Relaxed surfaces of Zr4AlC2 (Cmcm)

Miller indices refer to the conventional cell with roughly a = 3.4 Å, b = 11.5 Å, c = 11.9 Å. A slab's termination, or an adsorbate's site, needn't be the most stable one. Unless it was free, the lattice is the bulk crystal's, which may come from another functional.

A (130) slab (10 Al, 20 C and 40 Zr atoms), relaxed in r2SCAN:
70
Lattice="7.6824 0 0 0 11.982 0 0 0 26.864" pbc="T T F"
Al 7.445 8.986 7.4
Zr 2.592 8.986 7.808
Zr 5.312 7.152 7.86
Zr 5.312 10.821 7.86
C 3.155 6.747 8.155
C 3.155 11.225 8.155
C 6.161 0.73 8.586
C 6.161 5.261 8.586
Zr 0.788 6.089 8.556
Zr 0.788 11.884 8.556
Zr 3.95 1.262 8.943
Al 1.681 2.995 8.918
Zr 6.656 2.995 8.947
Zr 3.95 4.729 8.943
Al 5.339 8.986 10.008
Zr 0.428 8.986 10.166
Zr 3.086 7.265 10.4
Zr 3.086 10.707 10.4
C 0.804 6.7 10.664
C 0.804 11.273 10.664
Zr 6.184 6.005 10.919
Zr 6.184 11.968 10.919
C 3.916 0.734 11.129
C 3.916 5.257 11.129
Zr 1.708 1.284 11.396
Zr 1.708 4.707 11.396
Zr 4.394 2.995 11.547
Al 7.128 2.995 11.717
Al 2.957 8.986 12.623
Zr 5.713 8.986 12.807
Zr 0.742 7.241 12.876
Zr 0.742 10.732 12.876
C 6.224 6.716 13.21
C 6.224 11.257 13.21
Zr 3.915 0 13.432
Zr 3.915 5.991 13.432
C 1.606 0.725 13.654
C 1.606 5.266 13.654
Zr 7.089 1.25 13.988
Zr 7.089 4.741 13.988
Zr 2.117 2.995 14.057
Al 4.874 2.995 14.241
Al 0.703 8.986 15.147
Zr 3.436 8.986 15.317
Zr 6.123 7.275 15.468
Zr 6.123 10.698 15.468
C 3.915 6.725 15.735
C 3.915 11.248 15.735
Zr 1.647 0.014 15.945
Zr 1.647 5.977 15.945
C 7.027 0.709 16.2
C 7.027 5.282 16.2
Zr 4.745 1.274 16.464
Zr 4.745 4.716 16.464
Zr 7.402 2.995 16.698
Al 2.492 2.995 16.856
Zr 3.88 7.253 17.921
Zr 1.175 8.986 17.917
Al 6.15 8.986 17.946
Zr 3.88 10.72 17.921
Zr 7.042 0.098 18.308
Zr 7.042 5.893 18.308
C 1.669 6.721 18.278
C 1.669 11.252 18.278
C 4.676 0.756 18.709
C 4.676 5.235 18.709
Zr 2.518 1.161 19.004
Zr 2.518 4.83 19.004
Zr 5.239 2.995 19.056
Al 0.386 2.995 19.464

A (023) slab (16 Al, 32 C and 64 Zr atoms), relaxed in r2SCAN:
112
Lattice="6.8492 0 0 1.7123 20.9106 0 0 0 28.0931" pbc="T T F"
Zr 1.712 17.568 7.91
Zr 3.426 2.083 7.954
Zr 6.848 2.141 7.96
Zr 3.32 20.398 8.02
Zr 6.955 20.398 8.018
Zr 3.425 6.347 8.429
Zr 6.849 6.343 8.431
C 1.711 7.692 8.813
C 5.138 7.694 8.814
Al 1.729 4.039 9.028
Al 5.12 4.04 9.029
Al 1.711 14.71 9.126
C 3.309 18.394 9.074
C 6.965 18.395 9.074
C 3.425 0.308 9.22
Al 5.14 14.686 9.228
C 6.85 0.4 9.329
Zr 3.426 9.305 9.368
Zr 6.849 9.304 9.369
C 1.714 10.914 9.506
C 5.136 10.915 9.503
Zr 3.425 12.469 9.721
Zr 6.85 12.468 9.718
Zr 5.139 19.146 10.167
Zr 1.712 19.324 10.423
Zr 3.398 16.495 10.508
Zr 6.877 16.496 10.512
Zr 1.715 1.257 10.796
Zr 5.135 1.257 10.796
Zr 1.711 6.84 11.059
Zr 5.138 6.839 11.06
Zr 3.424 4.186 11.286
Zr 6.85 4.188 11.279
Zr 1.718 10.892 11.76
Zr 5.132 10.89 11.759
C 3.424 12.373 12.043
C 6.851 12.367 12.025
C 3.425 2.101 12.268
C 6.849 2.099 12.269
Al 3.425 8.649 12.319
Al 6.849 8.659 12.327
Zr 5.145 14.031 12.378
Zr 1.705 14.056 12.358
C 1.711 5.057 12.553
C 5.139 5.058 12.553
Al 3.52 19.414 12.554
Al 6.754 19.408 12.554
C 3.422 15.723 12.712
C 6.851 15.731 12.712
Zr 1.721 17.237 13.098
Zr 5.127 17.181 13.093
Zr 1.707 2.976 13.511
Zr 5.142 2.978 13.511
Zr 6.847 0.253 13.736
Zr 3.427 0.319 13.791
Zr 3.424 5.929 14.047
Zr 6.85 5.932 14.046
Zr 6.847 11.542 14.302
Zr 3.427 11.608 14.357
Zr 1.718 8.884 14.582
Zr 5.131 8.883 14.582
Zr 3.416 15.534 14.995
Zr 6.859 15.59 15
C 1.715 17.048 15.381
C 5.135 17.04 15.382
C 1.714 6.804 15.54
C 5.135 6.803 15.54
Al 1.617 13.357 15.54
Al 5.232 13.364 15.539
Zr 3.432 18.716 15.735
Zr 6.841 18.741 15.716
Al 3.425 3.202 15.767
Al 6.849 3.211 15.774
C 3.424 9.761 15.824
C 6.849 9.759 15.825
C 1.713 20.398 16.05
C 5.135 20.404 16.068
Zr 1.707 0.968 16.333
Zr 5.142 0.97 16.334
Zr 3.424 7.673 16.814
Zr 6.85 7.675 16.807
Zr 1.714 5.021 17.034
Zr 5.136 5.021 17.033
Zr 1.71 10.604 17.297
Zr 5.139 10.604 17.297
Zr 1.739 16.277 17.585
Zr 5.109 16.275 17.581
Zr 3.424 13.448 17.67
Zr 6.848 13.626 17.926
Zr 1.712 20.302 18.373
Zr 5.136 20.303 18.376
C 1.711 0.946 18.587
C 5.138 0.946 18.59
Zr 3.425 2.556 18.725
Zr 6.848 2.556 18.725
C 3.424 11.461 18.764
C 6.849 11.552 18.873
Al 6.846 18.085 18.865
C 1.828 14.377 19.019
C 5.021 14.376 19.02
Al 3.426 18.061 18.967
Al 1.695 7.822 19.065
Al 5.154 7.821 19.064
C 1.714 4.169 19.28
C 5.135 4.166 19.279
Zr 3.425 5.518 19.662
Zr 6.849 5.513 19.664
Zr 3.426 9.72 20.133
Zr 6.848 9.778 20.139
Zr 1.817 12.373 20.073
Zr 5.031 12.373 20.075
Zr 3.425 15.203 20.184

A (001) slab (2 Al, 4 C and 8 Zr atoms), relaxed in r2SCAN with the first 5 atoms held:
14
Lattice="3.4246 0 0 1.7123 5.7124 0 0 0 25.2463" pbc="T T F"
Zr 0 0 10.495
C 1.712 1.557 11.212
Zr 3.425 2.982 11.755
Zr 1.712 0.915 13.491
Al 1.712 4.457 13.491
Al 3.425 1.326 7.389
Zr 3.425 4.761 7.686
Zr 1.712 2.697 9.222
C 3.425 4.171 9.804
Zr 3.425 2.937 15.196
C 1.712 1.543 15.846
Zr 1.712 5.675 16.382
C 3.425 4.076 17.17
Zr 1.712 2.752 17.734

A (132) slab (10 Al, 20 C and 40 Zr atoms), relaxed in r2SCAN:
70
Lattice="7.6824 0 0 -3.1026 13.0194 0 0 0 26.3772" pbc="T T F"
Zr 2.081 9.056 7.608
Al 3.968 0.592 8.037
Zr 1.261 0.835 8.032
C 0.037 9.488 8.197
C 0.799 2.86 8.485
Zr -0.092 4.845 8.527
Zr 6.204 2.207 8.604
C 5.44 4.328 8.667
Zr -2.291 9.946 8.736
Zr 3.111 3.576 8.785
Al 2.16 6.541 8.781
C 3.01 10.464 8.933
Zr 4.88 6.505 9.131
Zr 0.85 11.004 9.523
Zr -0.017 8.053 9.874
Zr 3.527 12.52 9.973
C 5.402 8.441 10.318
Al -1.441 12.458 10.403
Zr 3.975 1.16 10.845
C 6.186 1.786 10.785
Zr 0.777 2.551 10.907
Zr 3.077 8.985 10.853
C 3.096 3.295 10.97
Zr 5.364 3.921 10.977
Al -0.077 5.598 11.238
C 0.806 9.602 11.348
Zr 2.673 5.585 11.39
Zr -1.398 9.961 11.861
Zr 5.339 7.066 12.228
Zr 1.294 11.523 12.62
Al 4.039 11.509 12.596
C 3.118 7.475 12.688
C 3.914 0.776 13.106
Zr 1.708 0.15 13.185
Zr 6.205 1.529 13.189
Zr 3.02 2.908 13.193
Zr 0.813 8.039 13.189
C 0.814 2.282 13.271
C -1.492 8.603 13.69
Zr 0.332 4.555 13.757
Al 5.269 4.569 13.782
Zr 3.969 9.011 14.149
Zr 3.023 6.117 14.516
C 0.819 6.476 15.029
Zr -1.047 10.492 14.988
Al 1.702 10.48 15.14
Zr 3.944 12.157 15.4
C -1.47 12.783 15.407
Zr 3.951 0.507 15.47
Zr 0.753 1.899 15.532
Zr -1.452 7.093 15.524
C 6.225 1.273 15.592
Al 3.066 3.62 15.974
C 3.906 7.637 16.06
Zr 5.781 3.558 16.404
Zr 1.642 8.025 16.503
Zr 0.775 5.074 16.854
Zr 4.428 9.573 17.246
C 6.298 5.614 17.444
Zr 3.916 6.132 17.642
Al -0.535 9.536 17.596
Zr -1.486 12.502 17.592
C 3.868 11.749 17.711
Zr 6.207 0.851 17.773
C 3.929 0.199 17.892
Zr 1.717 11.233 17.85
C 1.589 6.59 18.181
Zr 3.467 2.224 18.346
Al 0.76 2.467 18.34
Zr -0.456 7.022 18.769

A (001) slab (4 Al, 8 C and 16 Zr atoms), relaxed in r2SCAN:
28
Lattice="5.9635 0 0 -1.9666 6.5608 0 0 0 26.982" pbc="T T F"
Zr 5.137 1.497 7.936
Al 4.056 4.593 8.127
Zr 2.221 2.346 9.208
Zr 1.213 5.585 9.166
C 4.092 1.089 9.722
C 3.04 4.386 9.864
Zr -0.849 3.193 10.622
Zr -1.84 6.475 10.582
C 1.161 2.009 11.224
C 0.163 5.287 11.156
Zr 2.992 0.767 11.73
Zr 1.998 4.054 11.762
Zr 0.541 1.826 13.489
Al 3.919 2.838 13.497
Zr -0.442 5.106 13.493
Al 2.936 6.118 13.485
Zr 2.981 0.773 15.22
Zr 2.008 4.048 15.252
C 1.146 2.007 15.826
C 0.178 5.289 15.758
Zr -0.856 3.195 16.4
Zr -1.833 6.473 16.36
C 4.024 1.106 17.118
C 3.108 4.37 17.26
Zr 2.196 2.304 17.816
Zr 1.237 5.626 17.774
Al 5.04 1.313 18.855
Zr 4.153 4.777 19.046

A (011) slab (6 Al, 12 C and 24 Zr atoms), relaxed in r2SCAN with the first 18 atoms held:
42
Lattice="3.4246 0 0 0 16.5558 0 0 0 27.5842" pbc="T T F"
Zr 1.712 6.344 11.634
Al 0 0.514 11.686
Zr 1.712 14.795 11.816
Zr 0 9.026 11.932
C 1.712 4.104 12.149
C 0 6.935 13.04
Zr 1.712 2.012 13.257
Zr 0 12.799 13.373
Al 1.712 10.524 13.503
Zr 0 4.694 13.554
C 1.712 14.175 14.029
Zr 1.712 7.49 14.662
Zr 0 15.768 14.662
C 1.712 0.805 15.294
Al 1.712 4.456 15.82
Zr 0 10.286 15.769
Zr 0 2.182 15.95
Zr 1.712 12.968 16.066
Zr 0 2.265 7.511
Zr 1.712 4.865 7.895
C 0 0.198 8.248
C 1.712 2.92 8.881
Zr 0 14.644 9.123
Al 0 6.592 9.347
Zr 1.712 9.005 9.256
Zr 1.712 0.721 9.501
C 0 10.276 9.877
Zr 0 3.559 10.551
Zr 1.712 11.806 10.657
C 0 13.402 11.105
C 0 8.042 16.296
C 1.712 10.916 17.215
Zr 0 6.006 17.386
Zr 1.712 0.232 17.592
Zr 1.712 8.659 17.744
Al 0 14.447 17.793
C 0 1.703 18.145
Zr 0 11.412 18.508
Zr 1.712 3.262 18.579
C 0 4.76 19.427
Zr 1.712 5.999 20.089
Al 0 8.436 20.074

A (023) slab (8 Al, 16 C and 32 Zr atoms), relaxed in r2SCAN with the first 22 atoms held:
56
Lattice="3.4246 0 0 1.7123 20.9106 0 0 0 27.7993" pbc="T T F"
Zr 1.712 10.879 11.734
C 3.425 12.358 12.105
C 3.425 2.114 12.253
Al 3.425 8.675 12.311
Zr 1.712 14.045 12.41
Al 3.425 19.414 12.509
C 1.712 5.065 12.567
C 3.425 15.731 12.715
Zr 1.712 17.21 13.086
Zr 1.712 2.97 13.514
Zr 3.425 0.283 13.753
Zr 3.425 5.93 14.047
Zr 3.425 11.578 14.34
Zr 1.712 8.89 14.579
Zr 3.425 15.561 15.007
C 1.712 17.04 15.379
C 1.712 6.795 15.526
Al 1.712 13.357 15.584
Zr 3.425 18.726 15.683
Al 3.425 3.185 15.782
C 3.425 9.747 15.84
C 1.712 20.413 15.988
Zr 3.425 2.154 7.928
Zr 1.712 17.474 7.894
Zr 3.425 20.412 7.985
Zr 3.425 6.362 8.426
C 1.712 7.708 8.808
Al 1.712 4.063 9.029
C 3.425 18.32 8.981
Al 1.712 14.724 9.094
C 3.425 0.403 9.238
Zr 3.425 9.325 9.36
C 1.712 10.936 9.492
Zr 3.425 12.486 9.744
Zr 1.712 19.273 10.271
Zr 3.425 16.485 10.524
Zr 1.712 1.265 10.767
Zr 1.712 6.854 11.057
Zr 3.425 4.2 11.286
Zr 1.712 0.971 16.304
Zr 3.425 7.659 16.812
Zr 1.712 5.011 17.019
Zr 1.712 10.562 17.302
Zr 1.712 16.222 17.663
Zr 3.425 13.51 17.78
Zr 1.712 20.317 18.325
C 1.712 0.96 18.566
Zr 3.425 2.554 18.717
C 3.425 11.505 18.829
Al 3.425 18.13 18.813
C 1.712 14.228 18.901
Al 1.712 7.85 19.078
C 1.712 4.178 19.266
Zr 3.425 5.521 19.654
Zr 1.712 12.417 20.059
Zr 3.425 9.797 20.177

A (111) slab (16 Al, 32 C and 64 Zr atoms), relaxed in r2SCAN:
112
Lattice="11.9271 0 0 0.9833 12.4229 0 0 0 27.6559" pbc="T T F"
Zr 12.878 12.411 7.859
Zr 2.999 5.013 7.978
Zr 9 5.022 8
Zr 10.012 10.985 8.036
Zr 3.997 11.183 8.038
Al 1.153 2.881 8.445
C 1.932 6.775 8.393
C 7.889 6.754 8.413
Al 7.103 3.056 8.517
Zr 1.526 8.981 8.482
Zr 7.473 8.918 8.571
C 9.995 0.293 8.89
C 3.856 0.344 9.037
C 8.226 11.046 9.216
Zr 6.039 5.797 9.332
Zr 11.991 5.816 9.334
Al 10.772 8.677 9.34
Al 4.748 8.777 9.274
C 2.014 11.217 9.291
Zr 4.522 2.468 9.467
Zr 10.523 2.523 9.588
C 3.973 4.816 9.938
C 9.961 4.816 9.974
Zr 8.066 0.554 10.088
Zr 2.069 0.614 10.249
Zr 2.905 6.817 10.383
Zr 8.871 6.801 10.405
Zr 5.96 11.535 10.672
Zr 11.952 11.513 10.746
Zr 2.123 3.917 11.035
Zr 8.092 3.928 11.063
Zr 2.916 10.089 11.124
Zr 8.893 10.058 11.144
C 0.982 5.932 11.337
C 6.935 5.929 11.352
Zr 6.298 8.231 11.64
Al 6.15 1.929 11.727
Zr 12.277 8.216 11.695
Al 0.172 1.95 11.828
C 4.009 11.925 12.013
C 9.934 11.937 11.965
Zr 4.97 4.903 12.278
Zr 10.933 4.899 12.286
C 1.004 10.301 12.495
C 6.978 10.302 12.47
Zr 3.6 1.689 12.743
Zr 9.532 1.673 12.687
Al 3.808 7.911 12.825
Al 9.766 7.918 12.816
C 2.989 3.903 13.186
C 8.95 3.913 13.205
Zr 2.151 12.117 13.318
Zr 8.102 12.122 13.293
Zr 1.873 5.894 13.412
Zr 7.848 5.909 13.437
Zr 4.986 10.69 13.814
Zr 10.938 10.691 13.842
Zr 7.093 3.049 14.219
Zr 1.141 3.064 14.244
Zr 1.846 9.264 14.338
Zr 7.822 9.259 14.363
C 5.991 5.045 14.451
C 11.952 5.055 14.47
Al 5.175 1.04 14.84
Al 11.132 1.047 14.831
Zr 11.341 7.269 14.913
Zr 5.409 7.285 14.969
C 2.992 11.08 15.161
C 8.946 11.079 15.186
Zr 4.008 4.059 15.37
Zr 9.97 4.055 15.378
C 11.915 9.456 15.643
C 5.99 9.444 15.691
Al 2.842 7.008 15.827
Al 8.79 7.029 15.929
Zr 2.664 0.742 15.961
Zr 8.642 0.727 16.016
C 2.031 3.026 16.318
C 8.005 3.029 16.304
Zr 1.081 11.292 16.532
Zr 7.031 11.323 16.512
Zr 0.891 5.041 16.621
Zr 6.849 5.03 16.592
Zr 3.972 9.868 16.91
Zr 9.964 9.846 16.984
Zr 12.036 2.141 17.273
Zr 6.069 2.157 17.251
Zr 0.944 8.344 17.407
Zr 6.875 8.404 17.568
C 4.979 4.142 17.682
C 10.968 4.142 17.718
Zr 4.418 6.435 18.068
Zr 10.419 6.49 18.188
Al 4.169 0.281 18.316
Zr 2.95 3.142 18.322
Zr 8.902 3.161 18.324
Al 10.192 0.181 18.382
C 1.983 10.164 18.365
C 7.698 10.335 18.44
C 11.085 8.614 18.619
C 4.945 8.665 18.766
Zr 7.467 0.04 19.085
Al 7.838 5.902 19.138
C 7.052 2.204 19.243
Al 1.861 6.077 19.211
Zr 2.471 12.4 19.174
C 1.082 2.183 19.263
Zr 11.927 10.198 19.618
Zr 5.912 10.396 19.62
Zr 5.941 3.936 19.656
Zr 11.941 3.945 19.678
Zr 3.046 8.97 19.797

A (112) slab (8 Al, 16 C and 32 Zr atoms), relaxed in r2SCAN:
56
Lattice="5.9635 0 0 1.9666 13.6606 0 0 0 26.4136" pbc="T T F"
Zr 1.1 1.726 7.68
Al 7.121 13.355 7.657
C 6.83 8.901 7.885
C 5.922 3.255 8.505
Zr 1.972 10.515 8.584
Zr 4.632 12.707 8.766
Zr 1.89 7.439 9.005
Zr 5.438 5.302 9.116
Zr 5.052 8.934 9.103
Zr 4.067 2.123 9.172
C 2.018 1.021 9.585
Al 2.778 4.881 9.775
C 2.948 9.003 10.155
C 6.009 7.307 10.348
Zr 2.092 13.534 10.372
Zr 0.929 2.827 10.472
Al 6.201 11.352 10.647
C 4.97 1.757 11.172
Zr 3.551 10.971 11.356
Zr 7.163 8.847 11.648
Zr 2.994 0.536 11.829
Zr 4.027 7.321 11.753
Zr 0.936 5.81 11.914
Zr 4.308 3.913 11.961
C 2.974 12.997 12.453
Zr 5.867 1.221 13.149
Al 1.871 3.307 13.106
C 4.973 5.738 13.242
C 2.037 7.403 13.171
Al 5.139 9.835 13.308
Zr 7.107 11.921 13.264
C 4.037 0.144 13.96
Zr 6.075 7.332 14.499
Zr 2.702 9.229 14.452
Zr 4.016 12.606 14.584
Zr 2.983 5.821 14.661
Zr 5.811 4.295 14.766
Zr 3.46 2.171 15.057
C 2.04 11.385 15.242
Al 0.81 1.79 15.766
Zr 6.081 10.315 15.941
Zr 6.885 13.269 16.042
C 1.001 5.835 16.066
C 4.063 4.139 16.259
Al 4.232 8.26 16.639
C 4.992 12.121 16.829
Zr 2.944 11.019 17.242
Zr 1.959 4.208 17.31
Zr 1.572 7.84 17.298
Zr 5.121 5.703 17.409
Zr 2.379 0.435 17.647
Zr 5.039 2.627 17.83
C 7.052 9.887 17.908
C 6.144 4.241 18.529
Zr 5.91 11.416 18.733
Al 7.82 13.448 18.757

A (045) slab (12 Al, 24 C and 48 Zr atoms), relaxed in r2SCAN with the first 33 atoms held:
84
Lattice="3.4246 0 0 1.7123 37.2836 0 0 0 27.0957" pbc="T T F"
Zr 1.712 20.131 11.431
Zr 3.425 22.83 11.429
C 1.712 35.612 11.753
Al 3.425 2.015 11.871
C 1.712 5.634 11.933
Zr 3.425 14.411 12.186
Zr 1.712 25.731 12.219
Zr 3.425 37.052 12.252
C 3.425 8.546 12.505
Al 1.712 12.164 12.567
C 1.712 15.851 12.685
Zr 3.425 28.633 13.009
Zr 1.712 31.332 13.007
Zr 3.425 17.505 13.137
Zr 1.712 3.678 13.266
Zr 3.425 6.376 13.265
C 1.712 19.158 13.588
Al 1.712 22.845 13.707
C 3.425 26.463 13.769
Zr 1.712 35.241 14.022
Zr 1.712 9.278 14.055
Zr 3.425 20.598 14.088
C 1.712 29.376 14.341
Al 3.425 32.994 14.403
C 3.425 36.681 14.521
Zr 3.425 12.18 14.845
Zr 1.712 14.878 14.843
Zr 3.425 1.051 14.973
Zr 3.425 24.507 15.102
Zr 1.712 27.206 15.101
C 1.712 2.704 15.424
Al 1.712 6.391 15.543
C 3.425 10.01 15.605
Zr 3.425 3.265 7.529
Zr 1.712 5.888 7.603
C 3.425 1.291 8.496
Zr 1.712 10.152 8.508
C 1.712 4.074 8.817
Al 3.425 7.756 8.855
C 3.425 11.462 9
Zr 1.712 24.169 9.293
Zr 3.425 26.793 9.464
Zr 1.712 36.584 9.607
Zr 1.712 1.959 9.678
Zr 1.712 13.039 9.68
C 3.425 14.625 9.953
Al 3.425 18.377 10.071
Zr 1.712 16.153 10.34
C 1.712 22.244 10.253
Zr 3.425 31.032 10.346
Zr 3.425 4.902 10.4
C 3.425 24.95 10.62
Al 1.712 28.662 10.714
C 1.712 32.37 10.826
Zr 1.712 7.792 11.143
Zr 3.425 10.452 11.173
Zr 3.425 33.951 11.448
Zr 3.425 4.139 15.873
Zr 1.712 18.83 15.928
Zr 3.425 30.094 15.893
C 1.712 12.964 16.215
C 3.425 20.335 16.322
Al 3.425 16.521 16.396
Zr 1.712 21.928 16.594
Zr 3.425 35.746 16.637
Zr 1.712 32.942 16.651
Zr 3.425 8.104 16.92
Zr 1.712 10.778 16.984
C 3.425 23.493 17.279
Zr 3.425 13.596 17.446
Al 3.425 27.144 17.37
C 1.712 30.816 17.495
Zr 1.712 2.391 17.751
Zr 1.712 24.803 17.769
C 3.425 33.78 18.019
C 3.425 3.918 18.121
Al 3.425 0.102 18.21
Zr 1.712 5.507 18.397
Zr 1.712 28.951 18.632
Zr 3.425 31.603 18.818
C 3.425 7.085 19.08
Zr 1.712 34.53 19.169
Al 3.425 10.81 19.325
Zr 1.712 8.388 19.607

A (012) slab (16 Al, 32 C and 64 Zr atoms), relaxed in r2SCAN with the first 52 atoms held:
112
Lattice="3.4246 0 0 0 51.6014 0 0 0 25.6741" pbc="T T F"
Al 1.712 25.575 10.928
Al 1.712 51.376 10.928
Zr 0 12.975 11.085
Zr 0 38.776 11.085
Zr 0 17.011 11.242
Zr 0 42.811 11.242
Zr 1.712 4.332 11.358
C 1.712 18.525 11.422
Zr 1.712 30.133 11.358
C 1.712 44.325 11.422
Zr 0 7.336 11.511
Zr 0 20.236 11.511
Zr 0 33.137 11.511
Zr 0 46.037 11.511
C 1.712 21.948 11.599
C 1.712 47.748 11.599
Zr 1.712 10.339 11.663
Zr 1.712 36.14 11.663
Zr 0 23.462 11.78
Zr 0 49.262 11.78
Zr 0 1.696 11.936
Zr 0 27.497 11.936
Al 1.712 14.897 12.093
Al 1.712 40.698 12.093
C 0 11.349 12.806
C 0 37.15 12.806
C 1.712 8.382 12.868
C 1.712 34.182 12.868
Al 0 4.833 13.581
Al 0 30.634 13.581
Zr 1.712 18.034 13.738
Zr 1.712 43.835 13.738
Zr 1.712 22.07 13.895
Zr 1.712 47.87 13.895
Zr 0 9.391 14.011
Zr 0 35.192 14.011
C 0 23.584 14.075
C 0 49.384 14.075
Zr 1.712 12.395 14.163
Zr 1.712 25.295 14.163
Zr 1.712 38.196 14.163
Zr 1.712 51.096 14.163
C 0 1.206 14.252
Zr 0 15.398 14.316
C 0 27.007 14.252
Zr 0 41.199 14.316
Zr 1.712 2.72 14.432
Zr 1.712 28.521 14.432
Zr 1.712 6.756 14.589
Zr 1.712 32.556 14.589
Al 0 19.956 14.746
Al 0 45.757 14.746
Al 0 46.194 7.745
Al 0 20.548 8.247
Zr 1.712 12.131 8.546
Zr 1.712 7.888 8.605
Zr 1.712 33.652 8.602
Zr 1.712 37.926 8.554
Zr 0 50.568 8.642
C 0 13.524 8.741
Zr 0 25.052 8.676
C 0 39.32 8.742
Zr 0 5.286 8.961
C 0 16.823 9.01
Zr 0 31.037 8.975
C 0 42.627 9.016
Zr 1.712 15.184 9.085
Zr 1.712 18.38 9.074
Zr 1.712 40.98 9.088
Zr 1.712 44.178 9.066
Zr 1.712 27.953 9.198
Zr 1.712 2.133 9.257
Al 0 9.927 9.431
Zr 1.712 22.479 9.377
Al 0 35.705 9.428
Zr 1.712 47.669 9.391
C 1.712 49.779 9.75
C 0 0.623 9.899
C 1.712 6.276 10.11
C 1.712 32.059 10.111
C 0 3.411 10.152
C 0 29.08 10.158
C 1.712 16.451 15.516
C 1.712 42.12 15.522
C 0 13.472 15.563
C 0 39.256 15.564
C 1.712 44.908 15.775
C 0 47.353 15.924
Al 1.712 9.826 16.247
Al 1.712 35.604 16.244
Zr 0 23.053 16.297
Zr 0 49.464 16.283
Zr 0 43.399 16.417
Zr 0 17.579 16.476
Zr 0 1.353 16.608
Zr 0 4.552 16.586
Zr 0 27.152 16.6
Zr 0 30.347 16.589
C 1.712 2.904 16.658
Zr 1.712 14.494 16.699
C 1.712 28.709 16.664
Zr 1.712 40.245 16.713
C 1.712 6.211 16.932
C 1.712 32.007 16.933
Zr 1.712 20.479 16.999
Zr 1.712 46.565 17.032
Zr 0 7.606 17.12
Zr 0 11.879 17.072
Zr 0 33.4 17.128
Zr 0 37.644 17.069
Al 1.712 24.984 17.427
Al 1.712 50.939 17.929

A (013) slab (12 Al, 24 C and 48 Zr atoms), relaxed in r2SCAN with the first 33 atoms held:
84
Lattice="3.4246 0 0 0 36.3085 0 0 0 26.0704" pbc="T T F"
Zr 0 3.291 10.918
Al 0 21.766 11.03
Zr 0 17.194 11.27
C 1.712 34.061 11.395
Zr 0 35.585 11.353
Zr 1.712 14.2 11.558
Zr 0 32.354 11.558
C 1.712 30.648 11.721
Zr 0 11.207 11.846
Zr 0 29.124 11.764
Al 0 6.635 12.087
Zr 0 25.109 12.199
C 1.712 18.36 12.253
C 0 15.433 12.749
Zr 1.712 8.683 12.803
Al 1.712 27.158 12.915
Zr 1.712 4.669 13.238
Zr 1.712 22.586 13.155
C 0 3.144 13.281
Zr 1.712 1.438 13.443
Zr 0 19.593 13.443
Zr 1.712 34.517 13.649
C 0 36.041 13.606
Zr 1.712 16.599 13.732
Al 1.712 12.027 13.972
C 0 23.752 14.138
Zr 1.712 30.502 14.084
C 1.712 20.826 14.634
Zr 0 14.076 14.688
Al 0 32.551 14.8
Zr 0 27.979 15.04
Zr 0 10.061 15.123
C 1.712 8.537 15.166
Zr 0 6.452 7.547
Zr 0 24.749 7.592
C 1.712 23.337 7.69
Zr 0 0.363 7.929
Zr 0 18.529 7.922
C 1.712 19.969 7.914
Zr 1.712 3.4 8.11
Zr 0 21.599 8.06
Al 0 32.203 8.268
C 1.712 7.523 8.479
Zr 0 14.305 8.614
C 0 4.652 8.928
Al 1.712 16.473 9.109
Zr 1.712 34.269 9.121
Zr 1.712 11.764 9.355
Zr 1.712 30.191 9.429
C 0 28.627 9.59
Zr 0 8.717 9.805
C 0 25.278 9.764
Zr 1.712 26.99 9.756
Zr 1.712 23.772 9.937
Al 1.712 1.183 10.047
Zr 1.712 5.807 10.006
C 0 12.935 10.334
Zr 1.712 19.687 10.323
C 1.712 10.028 10.802
Zr 0 6.856 15.306
Zr 1.712 24.998 15.287
C 1.712 5.128 15.465
Zr 0 3.564 15.566
Zr 0 22.04 15.645
C 0 34.304 15.727
Zr 0 0.13 15.793
Al 0 17.395 15.892
C 1.712 31.856 15.946
C 1.712 29.056 16.12
Zr 1.712 19.577 16.418
C 0 26.216 16.536
Zr 0 30.458 16.8
Zr 1.712 33.681 16.936
Zr 1.712 12.2 16.99
C 0 13.906 17.079
Zr 1.712 15.31 17.068
Al 1.712 1.907 17.271
C 0 10.609 17.293
Zr 1.712 9.045 17.462
Zr 1.712 27.329 17.532
Zr 1.712 5.028 17.66
Al 1.712 22.563 17.853
Zr 0 24.787 18.243
Al 0 7.047 18.523

A (110) slab (8 Al, 16 C and 32 Zr atoms), relaxed in r2SCAN:
56
Lattice="5.9635 0 0 0 11.982 0 0 0 27.5959" pbc="T T F"
Zr 0.572 8.986 7.602
C 0.951 6.759 7.948
C 0.951 11.214 7.948
Zr 2.04 1.031 7.991
Zr 2.04 4.96 7.991
Al 3.792 8.986 8.337
Al 0.172 2.995 8.89
Zr 5.057 6.118 9.096
Zr 5.057 11.855 9.096
Zr 1.954 7.337 9.841
Zr 1.954 10.636 9.841
C 3.013 0.706 9.954
C 3.013 5.285 9.954
Zr 3.606 2.995 10.194
Zr 5.31 8.986 10.748
C 0.003 6.726 11.01
C 0.003 11.247 11.01
Zr 1.133 1.272 11.237
Zr 1.133 4.719 11.237
Al 2.839 8.986 11.974
Zr 3.985 0.006 12.189
Zr 3.985 5.985 12.189
Al 5.186 2.995 12.507
Zr 0.884 7.243 13.028
Zr 0.884 10.73 13.028
C 2.002 0.717 13.322
C 2.002 5.274 13.322
Zr 2.588 2.995 13.422
Zr 4.423 8.986 14.174
C 5.008 6.708 14.274
C 5.008 11.265 14.274
Zr 0.163 1.252 14.568
Zr 0.163 4.739 14.568
Al 1.824 8.986 15.089
Zr 3.026 5.997 15.407
Zr 3.026 11.976 15.407
Al 4.172 2.995 15.622
Zr 5.878 7.263 16.359
Zr 5.878 10.71 16.359
C 1.044 0.735 16.586
C 1.044 5.256 16.586
Zr 1.701 2.995 16.847
Zr 3.404 8.986 17.402
C 3.997 6.697 17.642
C 3.997 11.276 17.642
Zr 5.056 1.346 17.755
Zr 5.056 4.645 17.755
Zr 1.954 0.127 18.5
Zr 1.954 5.864 18.5
Al 0.875 8.986 18.705
Al 3.219 2.995 19.259
C 0.096 0.768 19.648
C 0.096 5.223 19.648
Zr 4.971 7.022 19.605
Zr 4.971 10.951 19.605
Zr 0.475 2.995 19.994
